Relaxed surfaces of Sr3Fe2O6 (I4/mmm)

Miller indices refer to the conventional cell with roughly a = 3.9 Å, c = 20.0 Å. A slab's termination, or an adsorbate's site, needn't be the most stable one. Unless it was free, the lattice is the bulk crystal's, which may come from another functional.

A (001) slab (4 Fe, 12 O and 6 Sr atoms), relaxed in r2SCAN:
22
Lattice="5.4887 0 0 0 5.489 0 0 0 23.2692" pbc="T T F"
O 0 0 7.713
O 2.744 2.744 7.713
Sr 2.744 0 8.056
Sr 0 2.744 8.056
Fe 0 0 9.578
Fe 2.744 2.744 9.578
O 1.372 1.372 9.936
O 4.117 1.372 9.936
O 1.372 4.117 9.936
O 4.117 4.117 9.936
Sr 2.744 0 11.635
Sr 0 2.744 11.635
O 1.372 1.372 13.333
O 4.117 1.372 13.333
O 1.372 4.117 13.333
O 4.117 4.117 13.333
Fe 0 0 13.691
Fe 2.744 2.744 13.691
Sr 2.744 0 15.213
Sr 0 2.744 15.213
O 0 0 15.556
O 2.744 2.744 15.556

A (001) slab with H2O added as an adsorbate (4 Fe, 2 H, 13 O and 6 Sr atoms), relaxed in r2SCAN with the first 12 atoms held:
25
Lattice="5.4887 0 0 0 5.489 0 0 0 23.2692" pbc="T T F"
O 0 0 6.463
O 2.744 2.744 6.463
Sr 2.744 0 6.806
Sr 0 2.744 6.806
Fe 0 0 8.328
Fe 2.744 2.744 8.328
O 1.372 1.372 8.686
O 4.117 1.372 8.686
O 1.372 4.117 8.686
O 4.117 4.117 8.686
Sr 2.744 0 10.385
Sr 0 2.744 10.385
O 1.381 4.108 11.915
O 1.374 1.379 12.086
O 4.11 4.113 12.086
O 4.098 1.388 12.227
Fe 2.709 2.779 12.374
Fe 0.039 5.449 12.436
Sr 2.783 0.032 14.075
Sr 5.457 2.705 14.072
O 0.18 5.307 14.245
O 2.455 3.031 14.313
H 2.964 2.526 15.064
O 3.854 1.642 15.764
H 3.834 1.656 16.72

A (001) slab with H2O added as an adsorbate (4 Fe, 2 H, 13 O and 6 Sr atoms), relaxed in r2SCAN with the first 12 atoms held:
25
Lattice="5.4887 0 0 0 5.489 0 0 0 23.2692" pbc="T T F"
O 0 0 6.463
O 2.744 2.744 6.463
Sr 2.744 0 6.806
Sr 0 2.744 6.806
Fe 0 0 8.328
Fe 2.744 2.744 8.328
O 1.372 1.372 8.686
O 4.117 1.372 8.686
O 1.372 4.117 8.686
O 4.117 4.117 8.686
Sr 2.744 0 10.385
Sr 0 2.744 10.385
O 4.116 4.109 12.028
O 1.375 1.379 12.128
O 4.116 1.379 12.098
O 1.371 4.109 12.057
Fe 2.75 2.752 12.421
Fe 5.482 5.48 12.433
Sr 5.488 2.754 13.962
Sr 2.746 5.442 14.036
O 2.789 2.899 14.316
O 5.446 5.411 14.275
H 2.644 2.107 15.542
O 2.467 1.325 16.209
H 2.957 1.499 17.014

A (001) slab with NH3 added as an adsorbate (4 Fe, 3 H, 1 N, 12 O and 6 Sr atoms), relaxed in r2SCAN with the first 12 atoms held:
26
Lattice="5.4887 0 0 0 5.489 0 0 0 23.2692" pbc="T T F"
O 0 0 6.463
O 2.744 2.744 6.463
Sr 2.744 0 6.806
Sr 0 2.744 6.806
Fe 0 0 8.328
Fe 2.744 2.744 8.328
O 1.372 1.372 8.686
O 4.117 1.372 8.686
O 1.372 4.117 8.686
O 4.117 4.117 8.686
Sr 2.744 0 10.385
Sr 0 2.744 10.385
O 1.369 1.376 12.093
O 4.118 1.374 12.082
O 1.37 4.115 12.081
O 4.123 4.111 12.071
Fe 0.005 0.003 12.441
Fe 2.742 2.739 12.44
Sr 5.476 2.757 13.937
Sr 2.788 5.444 14.008
O 2.75 2.788 14.311
O 5.448 5.484 14.312
H 0.974 0.601 16.042
H 2.153 1.775 16.032
N 1.896 0.857 16.407
H 1.86 0.902 17.415
